Relaxed structures from a DFT study of these cases:
- solid Co(C13H15)2 (C13H15 has SMILES CC(C)(C)[c-]1ccc2ccccc21); molecular crystal, 2 formula units per primitive cell
- gaseous Co(C13H15)2 (C13H15 has SMILES CC(C)(C)[c-]1ccc2ccccc21); 2 formula units per primitive cell

They can include metastable forms, forms that only their symmetry keeps from distorting, and reference structures, such as a clean host or a free molecule. Many lattices were held, and may come from another functional.

The crystal (Co(C13H15)2, net moment 2 μB), relaxed in rev-vdW-DF2 with the lattice free:
{"group": "P2_1/c", "cell": {"a": 9.87, "b": 10.55, "c": 11.111, "beta": 120.61}, "sites": [["C", "4e", 0.0133, 0.69, 0.0275], ["C", "4e", 0.0328, 0.6467, 0.3779], ["C", "4e", 0.0494, 0.2008, 0.0572], ["C", "4e", 0.0558, 0.0365, 0.201], ["C", "4e", 0.1519, 0.6376, 0.0467], ["C", "4e", 0.1736, 0.7025, 0.399], ["C", "4e", 0.1895, 0.1239, 0.0975], ["C", "4e", 0.1954, 0.0297, 0.1933], ["C", "4e", 0.2318, 0.6908, 0.9833], ["C", "4e", 0.2629, 0.1609, 0.9113], ["C", "4e", 0.3212, 0.1532, 0.0686], ["C", "4e", 0.3955, 0.2182, 0.6366], ["C", "4e", 0.4494, 0.0511, 0.1346], ["Co", "2a", 0, 0, 0], ["H", "4e", 0.0277, 0.5258, 0.7634], ["H", "4e", 0.047, 0.1459, 0.4238], ["H", "4e", 0.1605, 0.2237, 0.8547], ["H", "4e", 0.1986, 0.552, 0.1103], ["H", "4e", 0.23, 0.0665, 0.8626], ["H", "4e", 0.2328, 0.664, 0.3466], ["H", "4e", 0.2868, 0.5418, 0.7451], ["H", "4e", 0.3103, 0.1399, 0.5907], ["H", "4e", 0.3395, 0.6455, 0.999], ["H", "4e", 0.3579, 0.1978, 0.8964], ["H", "4e", 0.4011, 0.5438, 0.5939], ["H", "4e", 0.4412, 0.2202, 0.7499], ["H", "4e", 0.4576, 0.5707, 0.3898], ["H", "4e", 0.4951, 0.1975, 0.6208], ["H", "4e", 0.4958, 0.5496, 0.2508]]}

A free molecule (26 C, 1 Co and 30 H atoms, net moment 1 μB), relaxed in rev-vdW-DF2:
57
pbc="F F F"
H 2.244 2.283 3.857
H -2.244 -2.283 -3.857
H -0.135 2.962 4.027
H 0.135 -2.962 -4.027
H 3.175 1.442 1.708
H -3.175 -1.442 -1.708
H -1.643 2.845 2.083
H 1.643 -2.845 -2.083
H -3.338 0.678 -0.405
H -4.183 2.245 -0.468
H -3.082 1.877 0.883
H -1.98 4.203 0.165
H -3.047 4.299 -1.262
H -1.273 4.339 -1.462
H -1.607 2.51 -3.163
H -3.337 2.321 -2.801
H -2.247 0.915 -2.676
H 3.338 -0.678 0.405
H 4.183 -2.245 0.468
H 3.082 -1.877 -0.883
H 1.98 -4.203 -0.165
H 3.047 -4.299 1.262
H 1.273 -4.339 1.462
H 1.607 -2.51 3.163
H 3.337 -2.321 2.801
H 2.247 -0.915 2.676
H 2.457 0.819 -1.095
H -2.457 -0.819 1.095
H 0.209 1.189 -2.511
H -0.209 -1.189 2.511
C 1.601 2.201 2.979
C -1.601 -2.201 -2.979
C 0.245 2.588 3.074
C -0.245 -2.588 -3.074
C 2.124 1.733 1.783
C -2.124 -1.732 -1.783
C -0.605 2.523 1.98
C 0.605 -2.523 -1.98
C -3.235 1.752 -0.199
C -2.095 3.89 -0.884
C -2.326 1.999 -2.504
C 3.235 -1.752 0.199
C 2.095 -3.89 0.884
C 2.326 -1.999 2.504
C -2.085 2.352 -1.028
C 2.085 -2.352 1.028
C 1.513 1.184 -0.698
C -1.513 -1.184 0.698
C 0.325 1.407 -1.451
C -0.325 -1.407 1.451
C 1.282 1.653 0.653
C -1.282 -1.653 -0.653
C -0.107 2.058 0.74
C 0.107 -2.058 -0.74
C -0.718 1.859 -0.577
C 0.718 -1.859 0.577
Co 0 0 0
